Relaxed surfaces of BaNiO2 (Cmcm)

Miller indices refer to the conventional cell with roughly a = 5.7 Å, b = 9.2 Å, c = 4.8 Å. A slab's termination, or an adsorbate's site, needn't be the most stable one. Unless it was free, the lattice is the bulk crystal's, which may come from another functional.

A (010) slab (6 Ba, 6 Ni and 12 O atoms), relaxed in r2SCAN:
24
Lattice="4.7501 0 0 0 5.7073 0 0 0 27.9249" pbc="T T F"
Ba 1.188 0 8.044
O 3.563 1.589 8.624
O 3.563 4.118 8.624
Ni 2.382 2.854 9.313
Ni 4.743 2.854 9.313
O 1.188 1.581 10.05
O 1.188 4.126 10.05
Ba 3.563 0 10.804
Ba 1.188 2.854 12.509
O 3.563 1.255 13.239
O 3.563 4.452 13.239
Ni 0 0 13.962
Ni 2.375 0 13.962
O 1.188 1.255 14.686
O 1.188 4.452 14.686
Ba 3.563 2.854 15.416
Ba 1.188 0 17.121
O 3.563 1.581 17.875
O 3.563 4.126 17.875
Ni 0.007 2.854 18.612
Ni 2.368 2.854 18.612
O 1.188 1.589 19.301
O 1.188 4.118 19.301
Ba 3.563 0 19.881

A (110) slab (6 Ba, 6 Ni and 12 O atoms), relaxed in r2SCAN:
24
Lattice="4.7501 0 0 0 5.4361 0 0 0 28.8659" pbc="T T F"
O 3.563 0.019 8.15
Ba 3.563 2.596 8.096
O 1.188 1.335 8.893
Ni 0.006 0 9.55
Ni 2.369 0 9.55
O 3.563 4.108 10.218
O 1.188 5.402 11.022
Ba 1.188 2.711 11.29
Ba 3.563 5.17 12.731
O 3.563 2.484 12.982
O 1.188 3.733 13.773
Ni 0 2.44 14.433
Ni 2.375 2.44 14.433
O 3.563 1.148 15.093
O 1.188 2.396 15.884
Ba 1.188 5.147 16.134
Ba 3.563 2.169 17.576
O 3.563 4.914 17.844
O 1.188 0.772 18.648
Ni 2.381 4.88 19.316
Ni 4.744 4.88 19.316
O 3.563 3.546 19.973
O 1.188 4.861 20.716
Ba 1.188 2.285 20.77

A (111) slab (16 Ba, 16 Ni and 32 O atoms), relaxed in r2SCAN with the first 22 atoms held:
64
Lattice="7.2191 0 0 -3.6751 10.2323 0 0 0 29.3849" pbc="T T F"
O 0.484 4.587 12.942
O -1.354 9.703 12.942
Ni 3.126 1.123 13.317
Ni 1.288 6.239 13.317
O 3.93 2.775 13.691
O 2.092 7.891 13.691
Ba -1.541 4.929 14.692
Ba -3.379 10.045 14.692
O -0.783 2.344 14.849
O -2.621 7.46 14.849
Ni 4.688 1.684 15.015
Ni 2.851 6.8 15.015
O 2.941 1.024 15.18
O 1.103 6.14 15.18
Ba 1.861 3.555 15.337
Ba 0.024 8.671 15.337
O 5.447 0.593 16.338
O 3.609 5.709 16.338
Ni 6.251 2.245 16.713
Ni 4.413 7.361 16.713
O -0.164 3.897 17.088
O -2.001 9.014 17.088
O -3.553 10.221 8.04
O -1.703 5.42 8.113
Ba -2.121 7.991 8.128
O 2.214 3.984 8.179
Ni 3.914 4.467 8.155
O 0.263 8.964 8.243
Ni 1.996 9.392 8.178
Ba 2.428 1.504 8.383
Ba 0.938 6.137 8.664
O 2.776 8.518 9.536
O 4.539 3.637 9.583
Ni 3.517 10.216 9.896
Ni 5.309 5.26 9.964
O 0.825 1.613 10.3
O -1.024 6.872 10.365
Ba 0.705 8.952 11.259
Ba 2.597 3.808 11.396
O 1.469 6.331 11.447
O 3.307 1.225 11.45
Ni 1.565 0.543 11.604
Ni -0.283 5.699 11.647
Ba 5.95 2.45 11.785
O 5.184 5.068 11.834
O 3.34 10.137 11.77
Ba 4.126 7.578 12.014
Ba 3.346 0.886 18.036
Ba 1.542 5.986 18.117
O 2.368 3.419 18.18
Ni 0.589 2.797 18.424
O 6.046 2.146 18.542
Ni -1.32 7.971 18.535
O 0.46 8.546 18.486
Ba 4.997 4.624 18.61
O 4.165 7.285 18.559
Ba 3.188 9.934 18.87
O 1.417 1.748 19.694
O -0.738 6.846 19.873
Ni 2.364 3.315 19.975
Ni 0.729 7.975 20.192
O 3.1 4.875 20.41
O 2.223 8.61 20.845
Ba 4.044 6.977 21.199

A (131) slab (20 Ba, 20 Ni and 40 O atoms), relaxed in r2SCAN with the first 32 atoms held:
80
Lattice="7.4254 0 0 -1.6907 14.3388 0 0 0 27.5812" pbc="T T F"
Ni 2.193 4.381 11.942
Ni 1.348 11.55 11.942
Ba 0.76 1.362 12.612
O 5.434 2.425 12.63
O 3.915 4.77 12.577
Ba -0.086 8.532 12.612
O 4.589 9.595 12.63
O 3.069 11.939 12.577
Ni 3.713 2.986 13.12
Ni 2.867 10.155 13.12
O 1.991 3.547 13.61
Ba 6.666 4.61 13.627
O 1.146 10.716 13.61
Ba 5.82 11.779 13.627
O 3.511 1.203 13.663
O 2.665 8.372 13.663
Ni 5.232 1.592 14.298
Ni 4.387 8.761 14.298
O 6.953 1.981 14.933
O 6.108 9.15 14.933
Ba 2.953 5.743 14.969
O 0.202 6.806 14.987
Ba 2.108 12.912 14.969
O -0.643 13.975 14.987
Ni 6.751 0.197 15.476
Ni 5.906 7.367 15.476
O 5.03 0.758 15.966
Ba 2.279 1.821 15.984
O 5.704 5.583 16.02
O 4.185 7.928 15.966
Ba 1.434 8.99 15.984
O 4.859 12.752 16.02
O -0.807 8.39 8.071
Ba 2.289 6.856 8.152
Ni 4.823 8.648 8.303
O 7.135 1.385 8.412
O 4.193 2.586 8.542
Ni 5.364 1.271 8.555
O 3.143 9.222 8.609
Ba 1.768 2.641 8.998
O 4.788 7.01 9.009
Ba 0.798 10.187 8.992
O 4.047 13.896 9.118
Ni 6.524 7.339 9.596
Ni 7.34 0.157 9.764
O 2.401 5.22 10.245
O 0.881 7.583 10.155
Ba 4.259 11.474 10.191
O 1.723 0.441 10.315
Ba 5.298 4.047 10.286
O 1.58 12.347 10.305
Ni 0.667 5.781 10.702
Ni -0.15 12.944 10.736
O 6.38 6.347 11.202
O -0.353 11.134 11.247
Ba 4.343 0.18 11.266
O 0.493 4.006 11.273
O 5.582 13.439 11.326
Ba 3.74 7.314 11.45
Ni 0.06 5.867 16.638
Ni -0.848 13.178 16.68
Ba 5.954 3.15 17.197
O 1.801 6.143 17.256
O 0.872 13.601 17.345
Ba 5.295 10.163 17.46
O 2.398 11.231 17.513
O 3.444 3.948 17.624
Ni 1.632 4.404 17.944
Ni 0.669 11.816 17.975
O -0.106 4.926 18.189
Ba 3.455 13.548 18.219
Ba 4.138 6.575 18.317
O 0.418 10.051 18.334
O -1.086 12.45 18.364
O 1.533 2.593 18.493
Ni 2.227 9.812 18.661
Ni 3.335 2.493 18.787
O 3.716 8.972 19.042
Ba 1.613 0.204 19.617
O 3.926 1.051 19.604

A (010) slab (4 Ba, 4 Ni and 8 O atoms), relaxed in RPBE:
16
Lattice="4.915 0 0 0 5.8396 0 0 0 23.3789" pbc="T T F"
Ba 1.229 0 8.067
O 3.686 1.631 8.66
O 3.686 4.209 8.66
Ni 2.466 2.92 9.322
Ni 4.906 2.92 9.322
O 1.229 1.619 10.049
O 1.229 4.221 10.049
Ba 3.686 0 10.869
Ba 1.229 2.92 12.51
O 3.686 1.301 13.33
O 3.686 4.539 13.33
Ni 0.009 0 14.057
Ni 2.449 0 14.057
O 1.229 1.289 14.719
O 1.229 4.55 14.719
Ba 3.686 2.92 15.312

A (010) slab with H added as an adsorbate (8 Ba, 1 H, 8 Ni and 16 O atoms, net moment 3 μB), relaxed in RPBE with the first 16 atoms held:
33
Lattice="4.915 5.8396 0 -4.915 5.8396 0 0 0 23.3789" pbc="T T F"
Ba -3.686 5.84 6.817
Ba 1.229 5.84 6.817
O -1.229 1.631 7.41
O -1.229 4.209 7.41
O -1.229 7.47 7.41
O -1.229 10.049 7.41
Ni -2.449 2.92 8.072
Ni -0.009 2.92 8.072
Ni -2.449 8.759 8.072
Ni -0.009 8.759 8.072
O 1.229 1.619 8.799
O 1.229 4.221 8.799
O 1.229 7.459 8.799
O 1.229 10.06 8.799
Ba -1.229 5.84 9.619
Ba 3.686 5.84 9.619
Ba 1.163 2.925 11.23
Ba 1.042 8.771 11.333
O -1.073 7.215 11.948
O -0.875 1.325 11.987
O -0.853 4.572 12.101
O -1.061 10.372 12.193
Ni -2.165 5.845 12.717
Ni -4.663 5.83 12.78
Ni 0.289 5.985 12.841
Ni 2.682 5.956 12.851
O -3.371 4.563 13.388
O -3.401 7.096 13.36
O 1.495 6.982 13.829
Ba -1.236 2.951 14.192
Ba -1.539 8.676 14.268
O 1.11 3.667 15.252
H 1.143 4.63 15.385

A (010) slab with H added as an adsorbate (8 Ba, 1 H, 8 Ni and 16 O atoms, net moment 1 μB), relaxed in RPBE with the first 16 atoms held:
33
Lattice="4.915 5.8396 0 -4.915 5.8396 0 0 0 23.3789" pbc="T T F"
Ba -3.686 5.84 6.817
Ba 1.229 5.84 6.817
O -1.229 1.631 7.41
O -1.229 4.209 7.41
O -1.229 7.47 7.41
O -1.229 10.049 7.41
Ni -2.449 2.92 8.072
Ni -0.009 2.92 8.072
Ni -2.449 8.759 8.072
Ni -0.009 8.759 8.072
O 1.229 1.619 8.799
O 1.229 4.221 8.799
O 1.229 7.459 8.799
O 1.229 10.06 8.799
Ba -1.229 5.84 9.619
Ba 3.686 5.84 9.619
Ba 1.088 2.907 11.269
Ba 1.098 8.766 11.271
O -0.964 1.314 12.073
O -0.973 4.549 12.077
O -0.976 7.136 12.084
O -0.956 10.375 12.091
Ni -2.204 5.839 12.779
Ni 0.265 5.84 12.787
Ni 2.727 5.839 12.844
Ni -4.66 5.836 12.967
O 1.477 4.547 13.441
O 1.476 7.129 13.443
O -3.364 4.539 13.488
O -3.375 7.124 13.5
Ba -1.422 2.855 14.117
Ba -1.431 8.819 14.121
H 3.981 5.851 14.247

A (010) slab with O added as an adsorbate (8 Ba, 8 Ni and 17 O atoms, net moment 2 μB), relaxed in RPBE with the first 16 atoms held:
33
Lattice="4.915 5.8396 0 -4.915 5.8396 0 0 0 23.3789" pbc="T T F"
Ba -3.686 5.84 6.817
Ba 1.229 5.84 6.817
O -1.229 1.631 7.41
O -1.229 4.209 7.41
O -1.229 7.47 7.41
O -1.229 10.049 7.41
Ni -2.449 2.92 8.072
Ni -0.009 2.92 8.072
Ni -2.449 8.759 8.072
Ni -0.009 8.759 8.072
O 1.229 1.619 8.799
O 1.229 4.221 8.799
O 1.229 7.459 8.799
O 1.229 10.06 8.799
Ba -1.229 5.84 9.619
Ba 3.686 5.84 9.619
Ba 1.226 2.922 11.302
Ba 1.231 8.757 11.302
O -1.225 4.542 12.061
O 3.687 4.536 12.067
O -1.225 7.135 12.061
O 3.687 7.145 12.067
Ni -2.452 5.839 12.756
Ni -0.001 5.839 12.759
Ni -4.886 5.84 12.899
Ni 2.431 5.84 12.901
O -3.628 4.547 13.453
O 1.174 4.547 13.458
O -3.627 7.132 13.453
O 1.173 7.132 13.458
Ba -1.231 2.631 14.236
Ba -1.23 9.047 14.234
O 3.689 5.84 14.508

A (010) slab (8 Ba, 8 Ni and 16 O atoms), relaxed in RPBE with the first 16 atoms held:
32
Lattice="4.915 5.8396 0 -4.915 5.8396 0 0 0 23.3789" pbc="T T F"
Ba -3.686 5.84 6.817
Ba 1.229 5.84 6.817
O -1.229 1.631 7.41
O -1.229 4.209 7.41
O -1.229 7.47 7.41
O -1.229 10.049 7.41
Ni -2.449 2.92 8.072
Ni -0.009 2.92 8.072
Ni -2.449 8.759 8.072
Ni -0.009 8.759 8.072
O 1.229 1.619 8.799
O 1.229 4.221 8.799
O 1.229 7.459 8.799
O 1.229 10.06 8.799
Ba -1.229 5.84 9.619
Ba 3.686 5.84 9.619
Ba 1.094 2.92 11.263
Ba 1.092 8.76 11.265
O -0.952 1.294 12.097
O -0.952 4.546 12.097
O -0.952 7.134 12.097
O -0.952 10.385 12.097
Ni -4.63 5.839 12.824
Ni -2.187 5.84 12.791
Ni 0.285 5.84 12.824
Ni 2.728 5.84 12.791
O -3.396 4.555 13.464
O 1.519 4.555 13.465
O -3.396 7.124 13.464
O 1.519 7.124 13.465
Ba -1.428 2.92 14.09
Ba -1.429 8.759 14.091
